Relaxed structures from a DFT study of As on Si's site next to B on Si's site in SiO2 (P3221)

They can include metastable forms, forms that only their symmetry keeps from distorting, and reference structures, such as a clean host or a free molecule. Many lattices were held, and may come from another functional. Learned potentials proposed many of the starting structures, and made any amorphous part.

A supercell with the defect (1 As, 1 B, 48 O and 22 Si atoms), relaxed in r2SCAN:
72
Lattice="0 -8.5203 -5.416 0 8.5203 -5.416 9.8384 0 -5.416" pbc="T T T"
O 8.104 0.66 -13.786
O 6.242 -1.125 -13.308
O 8.729 3.165 -13.29
Si 9.723 -4.248 -12.643
Si 7.18 0.013 -12.632
Si 9.72 4.256 -12.631
O 8.723 -3.154 -11.99
O 6.228 1.129 -11.963
O 8.85 5.418 -11.927
O 3.263 -0.612 -11.473
O 8.116 -0.643 -11.49
O 5.603 3.622 -11.417
Si 3.772 -1.994 -10.814
Si 8.676 -2.013 -10.849
Si 6.151 2.229 -10.776
Si 8.737 6.549 -10.777
O 7.675 -5.984 -10.196
O 5.249 -1.789 -10.192
O 2.742 2.483 -10.151
O 7.621 2.483 -10.166
O 0.268 1.754 -9.672
O 2.778 -2.462 -9.642
O 7.712 -2.5 -9.644
O 5.165 1.709 -9.61
O 7.69 6.021 -9.649
Si 8.713 1.977 -9.08
Si 8.661 -6.493 -9.021
Si 6.248 -2.259 -9.013
Si 3.693 1.929 -8.955
Si 6.231 6.247 -9.021
Si 1.363 -2.141 -8.925
O 8.208 0.609 -8.381
O 5.63 4.887 -8.42
O 5.739 -3.638 -8.334
O 0.836 -3.543 -8.314
O 3.145 0.56 -8.34
O 3.82 -5.396 -7.913
O 6.313 -1.137 -7.853
O 8.855 3.119 -7.943
O 3.793 3.096 -7.83
O 1.496 -1.064 -7.749
B 2.222 0.092 -7.364
Si 4.763 -4.291 -7.234
Si 7.264 0.005 -7.218
Si 4.728 4.252 -7.223
O 3.743 -3.118 -6.668
O 1.434 1.074 -6.716
O 1.381 -7.37 -6.581
O 6.324 1.154 -6.592
O 3.814 5.407 -6.568
O 3.253 -0.408 -6.068
O 0.834 3.573 -6.121
O 5.704 3.656 -6.08
O 0.79 -4.875 -6.042
O 8.18 -0.616 -6.038
As 3.724 -1.876 -5.505
Si 1.335 2.146 -5.539
Si 1.294 -6.266 -5.398
Si 6.228 2.274 -5.434
O 5.294 -1.749 -4.869
O 0.312 -1.761 -4.811
O 2.75 2.436 -4.81
O 0.315 6.856 -4.663
O 0.276 1.674 -4.396
O 5.232 1.761 -4.268
O 2.786 -2.512 -4.228
Si 1.273 -2.236 -3.614
Si 3.759 1.98 -3.65
O 0.791 -3.628 -2.984
O 3.273 0.602 -2.965
O 1.38 -1.123 -2.458
Si 2.326 0.011 -1.797

A supercell with the defect (1 As, 1 B, 48 O and 22 Si atoms), relaxed in HSE06:
72
Lattice="0 -8.5203 -5.416 0 8.5203 -5.416 9.8384 0 -5.416" pbc="T T T"
O 8.107 0.678 -13.776
O 6.251 -1.111 -13.323
O 8.735 3.183 -13.302
Si 9.73 -4.252 -12.643
Si 7.187 0.016 -12.635
Si 9.732 4.256 -12.633
O 8.732 -3.168 -11.981
O 6.239 1.122 -11.952
O 8.877 5.409 -11.906
O 8.12 -0.658 -11.507
O 3.269 -0.628 -11.486
O 5.604 3.61 -11.424
Si 8.669 -2.02 -10.853
Si 3.763 -2.005 -10.815
Si 6.145 2.223 -10.773
Si 8.738 6.546 -10.772
O 7.66 -5.978 -10.185
O 5.229 -1.794 -10.176
O 7.604 2.488 -10.15
O 2.729 2.476 -10.137
O 2.754 -2.468 -9.661
O 7.694 -2.5 -9.659
O 0.252 1.759 -9.684
O 7.668 6.021 -9.67
O 5.151 1.705 -9.621
Si 8.706 1.984 -9.08
Si 8.656 -6.481 -9.021
Si 6.242 -2.255 -9.013
Si 3.689 1.924 -8.95
Si 6.222 6.26 -9.027
Si 1.36 -2.138 -8.915
O 8.208 0.621 -8.374
O 5.622 4.907 -8.42
O 5.748 -3.628 -8.321
O 0.836 -3.54 -8.308
O 3.155 0.563 -8.322
O 3.827 -5.383 -7.923
O 6.322 -1.131 -7.861
O 8.862 3.123 -7.949
O 3.802 3.101 -7.842
O 1.529 -1.079 -7.736
B 2.262 0.07 -7.326
Si 4.772 -4.293 -7.235
Si 7.272 0.003 -7.218
Si 4.733 4.25 -7.228
O 3.757 -3.122 -6.663
O 1.448 1.046 -6.693
O 1.392 -7.381 -6.57
O 6.334 1.141 -6.578
O 3.821 5.393 -6.559
O 0.799 -4.888 -6.053
O 8.191 -0.63 -6.053
O 3.266 -0.417 -6.096
O 0.848 3.552 -6.144
O 5.716 3.645 -6.103
As 3.72 -1.881 -5.514
Si 1.331 2.133 -5.54
Si 1.292 -6.274 -5.396
Si 6.225 2.271 -5.437
O 5.271 -1.733 -4.858
O 0.292 -1.756 -4.8
O 2.73 2.436 -4.792
O 0.293 6.868 -4.628
O 0.255 1.68 -4.41
O 2.764 -2.498 -4.255
O 5.215 1.77 -4.284
Si 1.264 -2.224 -3.616
Si 3.754 1.99 -3.649
O 0.796 -3.612 -2.977
O 3.282 0.616 -2.954
O 1.39 -1.109 -2.472
Si 2.336 0.012 -1.797

A supercell with the defect (1 As, 1 B, 48 O and 22 Si atoms), relaxed in PBEsol:
72
Lattice="0 -8.5203 -5.416 0 8.5203 -5.416 9.8384 0 -5.416" pbc="T T T"
O 8.094 0.643 -13.809
O 6.215 -1.131 -13.295
O 8.706 3.157 -13.276
Si 9.719 -4.251 -12.639
Si 7.167 0.017 -12.636
Si 9.712 4.255 -12.632
O 8.709 -3.144 -12.004
O 6.211 1.149 -11.979
O 8.845 5.437 -11.94
O 3.263 -0.586 -11.456
O 8.11 -0.623 -11.48
O 5.6 3.648 -11.392
Si 8.677 -2.004 -10.85
Si 3.773 -1.987 -10.818
Si 6.155 2.239 -10.77
Si 8.743 6.563 -10.773
O 7.696 -5.969 -10.22
O 5.265 -1.781 -10.209
O 2.764 2.477 -10.161
O 7.642 2.499 -10.18
O 0.284 1.743 -9.658
O 2.791 -2.478 -9.636
O 7.729 -2.506 -9.627
O 5.188 1.698 -9.589
O 7.697 6.018 -9.641
Si 8.719 1.968 -9.078
Si 8.662 -6.497 -9.025
Si 6.249 -2.266 -9.013
Si 6.224 6.249 -9.028
Si 1.37 -2.147 -8.915
Si 3.699 1.908 -8.946
O 5.738 -3.663 -8.352
O 8.198 0.583 -8.404
O 5.615 4.873 -8.449
O 0.829 -3.569 -8.337
O 3.158 0.525 -8.34
O 3.805 -5.417 -7.886
O 8.842 3.096 -7.914
O 6.291 -1.154 -7.831
O 3.777 3.08 -7.812
O 1.509 -1.095 -7.709
B 2.253 0.065 -7.325
Si 4.758 -4.295 -7.232
Si 7.252 0.005 -7.22
Si 4.717 4.254 -7.229
O 3.719 -3.108 -6.699
O 1.438 1.075 -6.727
O 1.366 -7.352 -6.604
O 6.304 1.169 -6.613
O 3.796 5.425 -6.593
O 3.239 -0.377 -6.069
O 0.83 3.584 -6.107
O 5.706 3.684 -6.072
O 0.797 -4.851 -6.021
O 8.179 -0.59 -6.024
As 3.718 -1.868 -5.516
Si 1.342 2.146 -5.541
Si 1.301 -6.261 -5.396
Si 6.232 2.287 -5.44
O 5.307 -1.72 -4.893
O 0.325 -1.742 -4.824
O 2.769 2.456 -4.821
O 0.327 6.88 -4.658
O 0.296 1.661 -4.379
O 5.251 1.76 -4.255
O 2.798 -2.517 -4.215
Si 1.27 -2.239 -3.613
Si 3.763 1.975 -3.649
O 0.787 -3.65 -3.004
O 3.27 0.577 -2.99
O 1.362 -1.137 -2.435
Si 2.32 0.013 -1.798

A supercell with the defect (1 As, 1 B, 48 O and 22 Si atoms), relaxed in RPBE:
72
Lattice="0 -8.5203 -5.416 0 8.5203 -5.416 9.8384 0 -5.416" pbc="T T T"
O 8.105 0.614 -13.824
O 6.218 -1.15 -13.269
O 8.693 3.134 -13.257
Si 9.706 -4.244 -12.644
Si 7.174 0.014 -12.632
Si 9.695 4.251 -12.625
O 8.692 -3.127 -12.017
O 6.208 1.158 -11.996
O 8.806 5.442 -11.963
O 8.126 -0.596 -11.458
O 3.257 -0.567 -11.441
O 5.611 3.665 -11.387
Si 3.777 -1.979 -10.819
Si 8.685 -1.995 -10.846
Si 6.166 2.245 -10.775
Si 8.742 6.565 -10.782
O 7.711 -5.967 -10.229
O 5.28 -1.77 -10.223
O 2.781 2.496 -10.184
O 7.662 2.507 -10.194
O 2.809 -2.487 -9.622
O 7.744 -2.51 -9.615
O 0.304 1.742 -9.649
O 5.203 1.691 -9.586
O 7.728 6.006 -9.619
Si 8.722 1.963 -9.073
Si 8.67 -6.509 -9.025
Si 6.251 -2.272 -9.015
Si 3.704 1.915 -8.957
Si 6.243 6.236 -9.016
Si 1.368 -2.152 -8.932
O 5.734 -3.68 -8.369
O 0.82 -3.579 -8.359
O 3.144 0.525 -8.361
O 8.194 0.568 -8.413
O 5.636 4.848 -8.449
O 3.792 -5.43 -7.871
O 8.818 3.091 -7.899
O 6.272 -1.161 -7.822
O 3.768 3.078 -7.806
O 1.467 -1.082 -7.726
B 2.212 0.086 -7.36
Si 4.753 -4.296 -7.232
Si 7.239 0.006 -7.219
Si 4.715 4.255 -7.224
O 3.708 -3.105 -6.702
O 1.41 1.098 -6.742
O 1.35 -7.339 -6.62
O 6.285 1.181 -6.625
O 3.784 5.436 -6.607
O 0.815 3.61 -6.074
O 0.795 -4.827 -6.016
O 8.168 -0.574 -6.01
O 3.234 -0.367 -6.049
O 5.699 3.699 -6.047
As 3.728 -1.863 -5.501
Si 1.342 2.159 -5.533
Si 1.305 -6.247 -5.403
Si 6.234 2.29 -5.434
O 5.337 -1.719 -4.891
O 0.348 -1.747 -4.832
O 2.785 2.468 -4.832
O 0.351 6.879 -4.703
O 0.316 1.652 -4.354
O 2.819 -2.539 -4.185
O 5.266 1.746 -4.238
Si 1.276 -2.255 -3.604
Si 3.766 1.966 -3.647
O 0.784 -3.675 -3.007
O 3.263 0.558 -3.003
O 1.343 -1.151 -2.417
Si 2.307 0.012 -1.798
